Relaxed structures from a DFT study of interstitial Mo in In3AlAs4 (P-43m)

They can include metastable forms and reference structures, such as a clean host or a free molecule. Learned potentials proposed many of the starting structures, and made any amorphous part.

A periodic cell (Al6As24In18Mo, charge -2, net moment 2 μB), relaxed in HSE06:
49
Lattice="-5.9727 -5.9727 5.9727 -5.9727 5.9727 5.9727 -5.9727 0 -11.9455" pbc="T T T"
In -8.923 0.028 -8.964
As -7.363 1.491 -7.462
Al -5.919 0.125 -5.987
In -8.942 2.939 -5.966
In -9.011 -2.765 -5.922
Al -11.952 0.077 -5.94
As -7.319 -1.239 -4.552
As -10.515 1.472 -4.484
As -10.738 -4.757 -4.416
In -11.868 -2.917 -3.027
In -14.864 0.029 -3.011
In -8.892 0.067 -2.952
In -11.934 3.115 -2.989
In -3.146 -0.084 -2.895
As -4.829 -1.597 -1.612
As -13.182 1.333 -1.555
As -10.396 -1.458 -1.45
As -16.427 -1.363 -1.375
As -7.347 1.462 -1.361
As -10.476 4.548 -1.357
In -8.857 -2.963 0.04
Al -11.79 -0.007 0.006
Al -5.861 -0.034 -0.025
Al -0.116 -0.008 -0.011
In -8.896 3.01 0.068
Mo -14.436 0.649 0.575
As -10.455 -4.478 1.449
As -13.238 -1.551 1.364
As -1.528 -1.474 1.384
As -10.346 1.38 1.45
As -7.333 -1.383 1.475
As -4.527 1.463 1.457
As -7.407 4.589 1.525
In -12.741 2.224 2.14
In -5.972 -2.997 3.011
In -5.939 3.03 3.031
In -11.876 -2.974 3.069
In -8.85 0.023 3.071
In -14.779 -0.004 3.216
As -7.461 -4.568 4.483
As -4.596 -1.336 4.519
As -10.463 -1.383 4.601
As -7.404 1.538 4.629
As -13.194 1.497 4.687
In -9.151 3.085 5.888
In -8.93 -3.007 5.971
Al -11.905 0.002 6.082
As -7.388 -1.428 7.367
As -10.482 1.446 7.449

A periodic cell (Al6As24In18Mo, charge -4), relaxed in HSE06:
49
Lattice="-5.9727 -5.9727 5.9727 -5.9727 5.9727 5.9727 -5.9727 0 -11.9455" pbc="T T T"
As -7.355 1.438 -7.456
As -10.474 4.531 -7.274
In -8.666 -2.798 -6.568
Al -5.927 0.08 -5.925
In -9.02 2.75 -5.896
Al -11.988 0.12 -5.807
As -10.511 -4.565 -4.645
As -7.47 -1.235 -4.609
As -13.389 -1.439 -4.476
As -10.72 1.591 -4.29
In -11.817 -2.984 -3.007
In -9.038 0.052 -2.97
In -3.128 -0.06 -2.896
In -14.93 0.047 -2.832
In -12.453 3.284 -2.616
As -4.823 -1.55 -1.593
As -12.803 0.81 -1.614
As -7.377 1.446 -1.415
As -10.487 4.59 -1.373
As -10.355 -1.575 -1.345
In -8.73 -3.067 0.007
Al -5.885 0.011 -0.037
In -8.903 3.016 0.013
Al -11.741 -0.232 0.252
Mo -14.298 0.613 0.367
As -1.499 -1.309 1.324
As -10.428 -4.463 1.447
As -4.548 1.518 1.424
As -13.468 -1.647 1.5
As -7.343 -1.362 1.453
As -10.33 1.392 1.482
As -7.404 4.596 1.508
In -12.806 2.236 1.964
In -5.939 -2.893 3.019
In -3.024 0.042 2.977
In -5.961 3.036 3.042
In -11.863 -2.974 3.064
In -14.851 0.049 3.113
In -8.831 0.05 3.094
As -7.431 -4.519 4.435
As -10.438 -1.388 4.61
As -4.678 -1.221 4.583
As -13.113 1.445 4.585
As -7.417 1.559 4.675
Al -6.015 -5.884 5.932
In -9.114 3.171 5.91
In -8.875 -2.987 5.978
Al -11.864 0.032 6.091
As -10.433 1.492 7.493

A periodic cell (Al6As24In18Mo, charge +6), relaxed in HSE06:
49
Lattice="-5.9727 -5.9727 5.9727 -5.9727 5.9727 5.9727 -5.9727 0 -11.9455" pbc="T T T"
As -7.343 1.367 -7.486
In -8.948 -2.697 -5.986
In -8.941 2.739 -5.99
Al -5.969 0.035 -5.938
As -10.405 -4.604 -4.616
As -4.516 1.463 -4.588
As -7.34 -1.396 -4.49
As -10.542 1.367 -4.493
In -11.799 3.189 -3.182
In -8.894 0.031 -2.966
In -3.023 -0.003 -2.993
In -12.049 -2.786 -2.83
In -5.773 2.836 -2.814
As -4.557 -1.408 -1.457
As -16.374 -1.361 -1.382
As -10.408 -1.417 -1.417
As -13.455 1.377 -1.382
As -7.409 1.447 -1.405
As -10.566 4.486 -1.34
In -8.887 -2.974 0.047
Mo -14.914 0.022 -0.015
Al -11.757 0.02 0.01
Al -5.962 -0.007 -0.015
Al -0.161 0.017 -0.042
In -8.915 2.974 0.04
As -13.463 -1.358 1.359
As -7.363 -1.41 1.431
As -1.506 -1.421 1.392
As -4.506 1.443 1.372
As -7.412 4.606 1.43
As -10.476 1.456 1.471
In -6.137 2.835 2.781
In -3.023 0.03 2.936
In -5.984 -2.985 2.952
In -8.893 0 2.967
In -11.904 2.989 2.988
In -14.92 -0.016 3.261
As -7.41 -4.518 4.472
As -10.477 -1.366 4.519
As -4.579 -1.394 4.461
As -13.307 1.476 4.568
As -7.397 1.47 4.56
In -8.972 -3.001 5.9
Al -5.952 0.035 5.908
In -9.004 2.999 5.898
Al -11.931 -0.023 5.96
As -7.327 -1.486 7.283
As -10.55 1.473 7.352
In -8.939 -0.019 8.663

A periodic cell (Al6As24In18Mo, charge -3, net moment 1 μB), relaxed in HSE06:
49
Lattice="-5.9727 -5.9727 5.9727 -5.9727 5.9727 5.9727 -5.9727 0 -11.9455" pbc="T T T"
As -7.375 1.473 -7.409
In -8.581 -2.755 -6.48
Al -5.938 0.09 -5.9
In -9.004 2.869 -5.89
Al -11.936 0.106 -5.836
As -10.506 -4.545 -4.599
As -13.348 -1.481 -4.544
As -7.434 -1.235 -4.537
As -10.688 1.61 -4.332
In -11.836 -2.973 -2.973
In -9.04 0.084 -2.958
In -3.115 -0.068 -2.905
In -12.406 3.23 -2.688
As -12.898 0.807 -1.699
As -4.808 -1.554 -1.6
As -7.371 1.44 -1.398
As -10.388 -1.519 -1.348
As -16.452 -1.399 -1.345
As -10.545 4.541 -1.323
In -8.761 -3.008 0.017
Al -5.881 -0.003 -0.03
In -8.884 3.017 0.028
Al -11.745 -0.169 0.251
Mo -14.252 0.586 0.32
As -1.514 -1.312 1.345
As -10.419 -4.462 1.441
As -4.548 1.507 1.427
As -7.328 -1.367 1.473
As -10.314 1.409 1.498
As -7.392 4.6 1.498
As -13.448 -1.582 1.596
In -12.778 2.229 2.028
In -5.941 -2.929 3.026
In -3.018 0.068 2.993
In -5.966 3.028 3.038
In -11.842 -3.003 3.078
In -14.989 0.022 3.144
In -8.825 0.044 3.1
As -7.415 -4.551 4.459
As -10.442 -1.389 4.602
As -4.618 -1.286 4.581
As -13.234 1.428 4.563
As -7.392 1.537 4.674
In -9.098 3.16 5.896
Al -6.005 -5.895 5.977
In -8.892 -3.015 5.953
Al -11.898 0.029 6.043
As -10.475 1.494 7.431
In -8.979 -0.034 8.925

A periodic cell (Al6As24In18Mo, charge -1, net moment 1 μB), relaxed in HSE06:
49
Lattice="-5.9727 -5.9727 5.9727 -5.9727 5.9727 5.9727 -5.9727 0 -11.9455" pbc="T T T"
As -7.425 1.458 -7.405
Al -5.877 0.148 -5.989
In -8.937 -2.645 -5.903
Al -11.943 0.094 -5.942
In -8.951 2.986 -5.922
As -10.892 -4.65 -4.536
As -7.189 -1.245 -4.53
As -10.517 1.481 -4.46
In -14.85 0.025 -2.967
In -8.826 0.078 -3.016
In -11.998 -2.923 -2.939
In -3.181 -0.066 -2.911
In -11.97 3.05 -2.912
As -10.225 -1.593 -1.582
As -4.83 -1.605 -1.622
As -16.44 -1.396 -1.397
As -13.193 1.262 -1.394
As -7.338 1.497 -1.403
As -10.488 4.537 -1.343
Al -11.605 -0.178 -0.171
Al -5.851 -0.018 -0.059
In -8.751 -2.996 0.068
In -8.899 2.996 0.068
Mo -14.693 0.74 0.712
As -13.229 -1.399 1.266
As -10.455 -4.42 1.44
As -10.385 1.314 1.367
As -4.537 1.486 1.43
As -7.306 -1.352 1.485
As -7.431 4.582 1.531
In -12.747 2.175 2.142
In -2.98 0.044 2.945
In -5.965 -2.997 3.029
In -11.913 -2.884 3.017
In -5.97 3.009 3.021
In -8.882 0.025 3.059
In -14.816 0.07 3.316
As -7.476 -4.585 4.472
As -4.586 -1.312 4.516
As -10.453 -1.396 4.603
As -7.426 1.531 4.624
As -13.1 1.467 4.711
In -9.157 3.082 5.896
Al -6.139 5.876 5.909
In -8.91 -3.006 5.967
Al -11.861 -0.041 6.126
As -7.38 -1.41 7.377
As -7.503 4.457 7.404
As -10.457 1.442 7.488

A periodic cell (Al6As24In18Mo, charge +5, net moment 1 μB), relaxed in HSE06:
49
Lattice="-5.9727 -5.9727 5.9727 -5.9727 5.9727 5.9727 -5.9727 0 -11.9455" pbc="T T T"
As -7.349 1.388 -7.446
In -8.944 -2.739 -5.956
Al -11.925 0.035 -5.988
In -8.942 2.791 -5.962
Al -5.961 0.035 -5.923
As -10.454 -4.593 -4.584
As -4.514 1.467 -4.563
As -7.332 -1.402 -4.481
As -10.531 1.389 -4.471
In -11.832 3.167 -3.123
In -8.884 0.03 -2.957
In -3.019 0.006 -2.969
In -12.012 -2.812 -2.826
In -5.798 2.868 -2.818
As -10.392 -1.415 -1.405
As -4.549 -1.409 -1.428
As -13.396 1.386 -1.357
As -7.399 1.449 -1.386
As -16.427 -1.349 -1.348
As -10.545 4.502 -1.331
Mo -14.904 0.025 0.014
Al -11.738 0.032 0.027
Al -5.957 -0.003 0.013
Al -0.17 0.034 0.006
In -8.882 -2.974 0.057
In -8.901 2.989 0.06
As -13.405 -1.354 1.387
As -1.516 -1.418 1.436
As -4.506 1.446 1.409
As -7.359 -1.412 1.456
As -10.445 1.461 1.491
As -7.396 4.609 1.462
In -6.096 2.868 2.847
In -5.982 -2.986 2.99
In -8.881 0.008 2.998
In -3.025 0.03 2.985
In -11.893 2.985 3.008
In -14.918 -0.003 3.236
As -7.428 -4.511 4.508
As -10.478 -1.361 4.543
As -4.577 -1.397 4.513
As -13.308 1.468 4.583
As -7.388 1.472 4.593
In -8.975 -2.986 5.937
In -8.997 3.001 5.941
Al -11.925 -0.009 5.989
As -7.34 -1.473 7.336
As -10.537 1.468 7.392
In -8.937 -0.008 8.744

A periodic cell (Al6As24In18Mo, charge +2, net moment 4 μB), relaxed in HSE06:
49
Lattice="-5.9727 -5.9727 5.9727 -5.9727 5.9727 5.9727 -5.9727 0 -11.9455" pbc="T T T"
As -7.468 1.417 -7.343
In -9.23 -2.957 -6.039
Al -6.019 -0.044 -5.963
In -9.023 3.019 -5.959
As -7.398 -1.608 -4.557
As -4.565 1.423 -4.599
As -10.682 -4.567 -4.547
As -10.529 1.421 -4.513
As -13.402 4.502 -4.485
In -8.927 -0.045 -3.051
In -2.946 0.057 -3.065
In -12.081 -3.004 -2.975
In -11.984 2.936 -2.938
In -5.7 -2.81 -2.837
As -10.445 -1.542 -1.553
As -7.374 1.408 -1.521
As -4.367 -1.304 -1.32
As -13.421 1.391 -1.328
As -10.569 4.445 -1.349
In -8.923 -3.07 -0.086
Al -11.786 -0.137 -0.147
Al -5.987 0.029 -0.002
Al -0.107 -0.048 -0.019
In -8.874 2.941 -0.031
As -7.423 -1.463 1.351
As -13.372 -1.339 1.408
As -10.471 1.413 1.401
As -4.562 1.444 1.434
As -7.39 4.556 1.378
Mo -13.245 1.455 1.487
In -11.917 -2.952 2.948
In -6.017 -2.994 2.939
In -15.191 -0.08 3.02
In -8.928 -0.05 2.963
In -3.006 0.019 2.978
In -5.994 2.997 2.968
As -13.326 1.404 4.348
As -7.424 -4.523 4.526
As -10.486 -1.45 4.509
As -4.648 -1.365 4.476
As -7.413 1.425 4.51
As -4.607 4.536 4.557
Al -11.928 -0.026 5.888
In -8.973 -2.995 5.976
Al -6.025 0.023 5.999
In -8.924 2.92 6.02
As -7.465 -1.405 7.425
As -10.557 1.416 7.382
In -9.046 -0.018 8.984

A periodic cell (Al6As24In18Mo, charge +1, net moment 1 μB), relaxed in HSE06:
49
Lattice="-5.9727 -5.9727 5.9727 -5.9727 5.9727 5.9727 -5.9727 0 -11.9455" pbc="T T T"
As -7.397 1.44 -7.418
In -9.056 -2.85 -6.111
In -8.979 2.988 -5.991
Al -6.017 0.015 -5.941
As -4.532 1.436 -4.568
As -10.392 -4.587 -4.539
As -13.369 -1.452 -4.546
As -7.435 -1.448 -4.539
As -10.534 1.429 -4.547
As -13.364 4.547 -4.545
In -11.903 -3.018 -3.026
In -8.997 -0.009 -2.985
In -2.953 0.031 -3.011
In -12.008 2.939 -2.987
In -5.838 -2.83 -2.936
As -10.521 -1.463 -1.45
As -7.425 1.428 -1.453
As -4.466 -1.357 -1.369
As -13.433 1.384 -1.418
As -10.644 4.425 -1.319
In -8.936 -3.037 -0.094
Al -11.948 -0.056 -0.039
Al -17.863 -0.018 0.003
Al -6.006 0.018 0.006
In -8.961 2.947 0.034
As -7.432 -1.463 1.383
As -13.41 -1.412 1.444
As -10.557 1.391 1.432
As -4.552 1.436 1.419
As -7.407 4.556 1.396
Mo -13.431 1.454 1.466
In -6.002 -3.019 2.931
In -11.943 -2.987 2.975
In -8.992 -0.063 2.969
In -2.975 0.023 2.959
In -6.001 2.979 2.957
In -15.09 -0.23 3.118
As -13.371 1.388 4.367
As -10.51 -1.474 4.538
As -4.632 -1.366 4.45
As -7.439 1.416 4.496
As -4.567 4.506 4.52
As -7.367 -4.553 4.554
Al -11.954 -0.014 5.89
In -8.945 -3.009 5.966
Al -6.017 0.022 5.971
In -8.932 2.96 5.983
As -10.53 1.407 7.362
In -9.004 -0.054 8.937

A periodic cell (Al6As24In18Mo, charge +1, net moment 3 μB), relaxed in HSE06:
49
Lattice="-5.9727 -5.9727 5.9727 -5.9727 5.9727 5.9727 -5.9727 0 -11.9455" pbc="T T T"
As -7.424 1.357 -7.458
In -8.985 -2.844 -6.019
Al -5.982 0.01 -5.969
In -8.967 2.87 -6.017
As -10.732 -4.389 -4.723
As -13.33 -1.481 -4.559
As -7.37 -1.444 -4.543
As -10.528 1.41 -4.532
As -4.597 1.462 -4.537
In -3.052 -0.018 -3.051
In -8.913 0.006 -3.032
In -11.897 3.026 -3.001
In -11.957 -2.965 -2.878
In -5.942 2.964 -2.839
As -10.433 -1.414 -1.468
As -16.438 -1.38 -1.425
As -4.562 -1.431 -1.45
As -13.395 1.41 -1.441
As -7.435 1.408 -1.399
As -10.506 4.541 -1.391
Al -0.116 0.019 -0.081
In -8.972 -2.98 0.041
Al -11.844 -0.025 -0.01
Al -5.979 -0.013 0.003
In -8.958 2.977 0.034
Mo -14.854 0.107 0.43
As -13.177 -1.636 1.273
As -7.396 -1.436 1.44
As -4.551 1.454 1.401
As -7.399 4.535 1.446
As -10.512 1.43 1.455
In -2.994 -0.01 2.883
In -5.988 -3.001 2.991
In -8.932 0.005 2.977
In -11.964 2.951 3.011
In -5.974 2.976 2.992
In -14.857 -0.018 3.096
As -7.485 -4.552 4.452
As -4.559 -1.38 4.463
As -7.399 1.434 4.55
As -10.48 -1.389 4.57
As -13.355 1.437 4.625
In -8.981 2.984 5.936
In -8.947 -2.995 5.955
Al -11.933 -0.009 6.012
Al -5.972 -0.008 5.96
As -10.521 1.453 7.398
As -7.404 4.507 7.365
In -8.934 -0.007 8.841

A periodic cell (Al6As24In18Mo, charge +4, net moment 2 μB), relaxed in DD-RSH-CAM:
49
Lattice="-5.9727 -5.9727 5.9727 -5.9727 5.9727 5.9727 -5.9727 0 -11.9455" pbc="T T T"
As -7.349 1.389 -7.438
Al -11.924 0.03 -5.989
In -8.952 2.797 -5.956
In -8.96 -2.769 -5.946
Al -5.965 0.033 -5.924
As -4.525 1.465 -4.556
As -10.476 -4.572 -4.547
As -7.345 -1.396 -4.49
As -10.542 1.384 -4.467
In -11.85 3.144 -3.085
In -8.898 0.023 -2.953
In -3.009 0.009 -2.972
In -11.995 -2.841 -2.852
In -5.838 2.899 -2.846
As -16.433 -1.373 -1.368
As -10.413 -1.417 -1.394
As -4.548 -1.404 -1.427
As -13.373 1.408 -1.394
As -7.401 1.449 -1.386
As -10.539 4.512 -1.324
Mo -14.904 0.036 0.007
Al -11.777 0.025 0.025
Al -5.957 0.004 0.012
Al -0.133 0.032 0.003
In -8.892 -2.973 0.059
In -8.912 2.985 0.063
As -13.401 -1.382 1.406
As -1.49 -1.419 1.423
As -4.506 1.444 1.409
As -7.356 -1.408 1.453
As -10.464 1.451 1.486
As -7.388 4.604 1.456
In -6.059 2.897 2.874
In -5.965 -2.978 2.993
In -8.887 0.013 2.998
In -3.001 0.027 2.976
In -11.905 2.992 3.007
In -14.915 -0.002 3.219
As -7.413 -4.517 4.51
As -10.488 -1.361 4.543
As -4.561 -1.383 4.514
As -13.314 1.469 4.591
As -7.38 1.472 4.588
In -8.973 -2.99 5.929
In -8.991 3.002 5.944
Al -11.924 0.003 5.99
As -7.338 -1.478 7.325
As -10.527 1.461 7.392
In -8.912 -0.004 8.757

A periodic cell (Al6As24In18Mo, charge +3, net moment 3 μB), relaxed in DD-RSH-CAM:
49
Lattice="-5.9727 -5.9727 5.9727 -5.9727 5.9727 5.9727 -5.9727 0 -11.9455" pbc="T T T"
As -7.404 1.419 -7.381
In -9.191 -2.815 -6.183
In -8.992 3.003 -6.006
Al -6.023 -0.02 -5.931
As -10.382 -4.573 -4.553
As -7.42 -1.602 -4.554
As -10.513 1.414 -4.554
As -4.561 1.411 -4.556
As -13.366 -1.437 -4.535
As -13.334 4.549 -4.518
In -11.951 -3.041 -3.019
In -8.951 -0.033 -3.036
In -2.924 0.051 -3.009
In -11.985 2.913 -2.988
In -5.761 -2.796 -2.81
As -10.452 -1.525 -1.527
As -7.421 1.419 -1.485
As -4.404 -1.29 -1.302
As -13.441 1.393 -1.34
As -10.658 4.396 -1.299
Al -11.845 -0.145 -0.152
In -8.952 -3.059 -0.051
Al -17.871 -0.032 -0.014
Al -6.015 0.04 0.013
In -8.951 2.923 0.017
As -7.46 -1.438 1.366
As -13.388 -1.345 1.417
As -10.637 1.396 1.43
As -4.561 1.451 1.413
As -7.422 4.551 1.383
Mo -13.426 1.463 1.466
In -6.037 -3.011 2.912
In -2.968 0.048 2.935
In -11.929 -2.968 2.979
In -9.003 -0.06 2.987
In -6.008 2.983 2.951
In -15.121 -0.216 3.17
As -4.694 -1.295 4.385
As -13.345 1.405 4.373
As -10.511 -1.47 4.547
As -7.449 1.43 4.491
As -4.578 4.509 4.517
As -7.356 -4.537 4.572
Al -11.928 -0.03 5.915
In -8.945 -3.001 5.975
Al -6.038 0.042 5.972
In -8.908 2.963 6.011
As -10.533 1.423 7.369
In -9.023 -0.057 8.941

A periodic cell (Al6As24In18Mo, charge +2, net moment 2 μB), relaxed in DD-RSH-CAM:
49
Lattice="-5.9727 -5.9727 5.9727 -5.9727 5.9727 5.9727 -5.9727 0 -11.9455" pbc="T T T"
As -7.393 1.409 -7.393
In -9.17 -2.834 -6.197
In -8.999 2.964 -6.008
Al -6.03 -0.041 -5.924
As -7.42 -1.621 -4.553
As -4.554 1.401 -4.564
As -10.378 -4.547 -4.546
As -13.369 -1.449 -4.535
As -10.521 1.394 -4.548
As -13.327 4.552 -4.536
In -11.925 -3.023 -3
In -8.954 -0.07 -3.032
In -2.923 0.043 -3.016
In -11.972 2.929 -2.991
In -5.956 2.965 -2.981
In -5.761 -2.817 -2.816
As -10.511 -1.457 -1.465
As -7.431 1.399 -1.472
As -13.449 1.426 -1.385
As -4.417 -1.289 -1.308
As -10.63 4.431 -1.328
In -8.974 -3.042 -0.073
Al -11.942 -0.091 -0.054
Al -17.853 -0.007 0.001
Al -6.02 0.034 0.025
In -8.954 2.937 0.008
As -13.395 -1.445 1.425
As -7.464 -1.447 1.373
As -10.601 1.436 1.445
Mo -13.411 1.459 1.446
As -4.56 1.452 1.417
As -7.408 4.551 1.38
In -6.028 -3.009 2.914
In -2.961 0.041 2.93
In -9.01 -0.049 2.974
In -6.002 2.99 2.962
In -15.062 -0.232 3.105
As -4.686 -1.297 4.392
As -13.359 1.424 4.374
As -10.52 -1.465 4.54
As -7.45 1.427 4.494
As -4.567 4.516 4.528
As -7.355 -4.54 4.566
Al -11.947 -0.008 5.899
In -8.95 -2.999 5.967
Al -6.043 0.035 5.975
In -8.915 2.969 6.006
As -10.532 1.416 7.366
In -9.007 -0.049 8.942

A periodic cell (Al6As24In18Mo, charge +1, net moment 5 μB), relaxed in DD-RSH-CAM:
49
Lattice="-5.9727 -5.9727 5.9727 -5.9727 5.9727 5.9727 -5.9727 0 -11.9455" pbc="T T T"
As -7.394 1.405 -7.417
In -8.959 -2.923 -5.976
Al -5.972 0.003 -5.961
In -8.953 2.91 -5.975
As -10.593 -4.489 -4.483
As -7.393 -1.422 -4.533
As -10.522 1.409 -4.535
As -4.523 1.416 -4.549
In -11.888 3.08 -3.073
In -5.963 -2.979 -2.987
In -8.955 -0.003 -2.987
In -2.98 -0.016 -2.987
In -12.001 -2.889 -2.899
In -5.895 2.895 -2.896
As -13.303 1.477 -1.498
As -10.486 -1.41 -1.399
As -4.542 -1.429 -1.437
As -7.418 1.405 -1.405
As -10.517 4.541 -1.409
In -8.944 -2.993 0.012
Mo -14.919 0.008 0.019
Al -11.917 0.014 0.015
Al -5.971 -0.023 0
In -8.96 2.977 0.004
As -7.399 -1.432 1.434
As -1.453 -1.415 1.395
As -10.511 1.44 1.446
As -4.522 1.41 1.4
As -7.408 4.548 1.414
As -13.297 -1.495 1.488
In -6.033 2.903 2.901
In -5.975 -2.981 2.981
In -8.961 -0.013 2.976
In -2.989 -0.005 2.976
In -14.919 0.004 3.057
As -7.402 -4.537 4.518
As -4.549 -1.419 4.527
As -7.415 1.418 4.541
As -4.603 4.493 4.487
As -10.501 -1.421 4.556
As -13.354 1.447 4.55
Al -5.999 -5.956 5.955
In -8.949 -2.998 5.959
Al -11.944 -0.004 5.97
Al -5.972 0.004 5.957
In -8.968 2.981 5.951
As -7.397 -1.432 7.377
As -10.532 1.449 7.386
In -8.968 0.006 8.88

A periodic cell (Al6As24In18Mo), relaxed in DD-RSH-CAM:
49
Lattice="-5.9727 -5.9727 5.9727 -5.9727 5.9727 5.9727 -5.9727 0 -11.9455" pbc="T T T"
In -8.927 0.028 -8.97
As -7.388 1.448 -7.394
In -9.07 -2.894 -6.077
In -8.963 3.003 -5.959
Al -5.998 0.003 -5.944
As -10.468 -4.572 -4.553
As -7.395 -1.474 -4.559
As -4.542 1.444 -4.557
As -13.37 -1.433 -4.53
As -10.516 1.427 -4.535
As -13.35 4.551 -4.541
In -11.906 -3.004 -3.005
In -14.944 -0.015 -2.966
In -8.948 -0.036 -3.005
In -2.962 0.031 -3.016
In -11.97 2.958 -2.971
In -5.859 -2.882 -2.897
As -10.508 -1.44 -1.445
As -4.47 -1.358 -1.368
As -13.393 1.414 -1.405
As -7.408 1.428 -1.444
As -10.576 4.488 -1.361
In -8.942 -3.015 -0.058
Al -17.881 -0.003 -0.004
Al -11.926 -0.013 -0.03
Al -5.995 0.022 0.013
In -8.956 2.962 0.023
As -13.362 -1.4 1.419
As -7.427 -1.431 1.408
As -10.541 1.414 1.42
As -4.541 1.436 1.43
As -7.391 4.549 1.415
Mo -13.407 1.465 1.464
In -5.996 -2.994 2.947
In -11.95 -2.968 2.983
In -8.997 -0.014 2.981
In -5.987 2.979 2.982
In -15.016 -0.117 3.085
As -7.379 -4.546 4.546
As -4.611 -1.359 4.474
As -13.336 1.409 4.487
As -7.422 1.42 4.531
As -4.554 4.523 4.537
As -10.509 -1.45 4.553
Al -11.935 -0.004 5.941
In -8.941 -2.993 5.974
Al -5.999 0.024 5.992
In -8.934 2.973 6.001
As -10.514 1.415 7.397

A periodic cell (Al6As24In18Mo, charge -2, net moment 2 μB), relaxed in DD-RSH-CAM:
49
Lattice="-5.9727 -5.9727 5.9727 -5.9727 5.9727 5.9727 -5.9727 0 -11.9455" pbc="T T T"
In -8.923 0.027 -8.964
As -7.36 1.492 -7.461
Al -5.917 0.129 -5.989
In -8.943 2.938 -5.964
In -9.009 -2.765 -5.919
Al -11.952 0.077 -5.94
As -7.311 -1.234 -4.55
As -10.519 1.469 -4.484
As -10.729 -4.758 -4.418
In -11.867 -2.916 -3.029
In -14.863 0.03 -3.009
In -11.935 3.119 -2.992
In -3.157 -0.093 -2.891
In -8.891 0.068 -2.95
As -4.859 -1.617 -1.633
As -13.181 1.341 -1.549
As -10.4 -1.454 -1.446
As -16.43 -1.359 -1.372
As -7.343 1.457 -1.354
As -10.48 4.551 -1.354
In -8.855 -2.961 0.039
Al -11.789 -0.003 0.009
Al -5.855 -0.043 -0.033
Al -0.116 -0.004 -0.01
In -8.895 3.012 0.069
Mo -14.434 0.637 0.569
As -10.454 -4.481 1.446
As -13.235 -1.548 1.369
As -1.529 -1.473 1.375
As -7.327 -1.378 1.471
As -10.345 1.38 1.453
As -4.533 1.457 1.452
As -7.406 4.595 1.527
In -12.739 2.228 2.142
In -5.973 -2.999 3.01
In -5.937 3.03 3.03
In -11.873 -2.978 3.072
In -8.846 0.023 3.075
In -14.773 -0.004 3.221
As -7.462 -4.575 4.482
As -4.599 -1.336 4.521
As -10.467 -1.379 4.604
As -7.402 1.541 4.636
As -13.182 1.502 4.691
In -9.161 3.09 5.878
In -8.932 -3.009 5.97
Al -11.905 0.001 6.085
As -7.386 -1.425 7.363
As -10.483 1.445 7.445

A periodic cell (Al6As24In18Mo, charge -4), relaxed in DD-RSH-CAM:
49
Lattice="-5.9727 -5.9727 5.9727 -5.9727 5.9727 5.9727 -5.9727 0 -11.9455" pbc="T T T"
As -7.34 1.42 -7.476
As -10.436 4.544 -7.223
In -8.703 -2.831 -6.587
Al -5.928 0.066 -5.933
In -9.001 2.703 -5.893
Al -11.999 0.11 -5.774
As -10.511 -4.537 -4.668
As -7.501 -1.243 -4.636
As -13.435 -1.39 -4.426
As -10.728 1.59 -4.276
In -11.827 -2.958 -3.017
In -9.038 0.052 -2.958
In -3.149 -0.077 -2.892
In -14.952 0.169 -2.75
In -12.462 3.284 -2.63
As -4.869 -1.589 -1.634
As -12.73 0.811 -1.608
As -7.359 1.436 -1.419
As -10.49 4.585 -1.377
As -10.354 -1.579 -1.334
Al -5.877 -0.004 -0.051
In -8.726 -3.094 0
In -8.895 3.009 0.004
Al -11.719 -0.257 0.291
Mo -14.289 0.565 0.326
As -1.507 -1.311 1.312
As -10.441 -4.478 1.441
As -7.353 -1.354 1.433
As -4.559 1.515 1.413
As -13.478 -1.647 1.514
As -10.327 1.4 1.499
As -7.402 4.598 1.509
In -12.817 2.236 1.933
In -5.953 -2.887 3.009
In -3.045 0.033 2.969
In -11.847 -2.954 3.066
In -14.879 0.073 3.101
In -8.803 0.071 3.109
In -5.923 3.067 3.057
As -7.426 -4.534 4.43
As -10.414 -1.38 4.618
As -4.694 -1.225 4.597
As -13.093 1.444 4.56
As -7.383 1.575 4.695
Al -6.014 -5.886 5.939
In -9.127 3.175 5.883
In -8.848 -2.989 5.994
Al -11.864 0.018 6.084
As -10.448 1.5 7.473

A periodic cell (Al6As24In18Mo, charge +6), relaxed in DD-RSH-CAM:
49
Lattice="-5.9727 -5.9727 5.9727 -5.9727 5.9727 5.9727 -5.9727 0 -11.9455" pbc="T T T"
As -7.336 1.363 -7.487
In -8.948 -2.7 -5.986
In -8.94 2.736 -5.99
Al -5.97 0.035 -5.937
As -10.405 -4.609 -4.618
As -4.522 1.464 -4.593
As -7.336 -1.394 -4.492
As -10.549 1.363 -4.492
In -11.809 3.181 -3.174
In -8.894 0.031 -2.967
In -3.026 0.001 -2.994
In -12.04 -2.795 -2.839
In -5.783 2.846 -2.823
As -4.562 -1.403 -1.454
As -16.373 -1.36 -1.378
As -10.41 -1.416 -1.416
As -13.455 1.373 -1.38
As -7.408 1.448 -1.404
As -10.574 4.484 -1.333
In -8.885 -2.974 0.046
Mo -14.914 0.021 -0.015
Al -11.759 0.018 0.009
Al -5.963 -0.003 -0.015
Al -0.159 0.015 -0.041
In -8.915 2.977 0.043
As -13.464 -1.357 1.356
As -7.358 -1.405 1.427
As -1.505 -1.42 1.391
As -4.508 1.444 1.37
As -7.407 4.612 1.431
As -10.479 1.452 1.467
In -6.126 2.845 2.791
In -3.023 0.03 2.937
In -5.984 -2.986 2.952
In -8.889 0.003 2.968
In -11.903 2.988 2.988
In -14.923 -0.02 3.262
As -7.406 -4.522 4.475
As -10.482 -1.36 4.517
As -4.583 -1.393 4.463
As -13.304 1.472 4.57
As -7.391 1.472 4.566
In -8.973 -2.999 5.897
Al -5.951 0.035 5.908
In -9.006 3 5.899
Al -11.931 -0.022 5.96
As -7.32 -1.488 7.276
As -10.553 1.469 7.35
In -8.935 -0.023 8.663
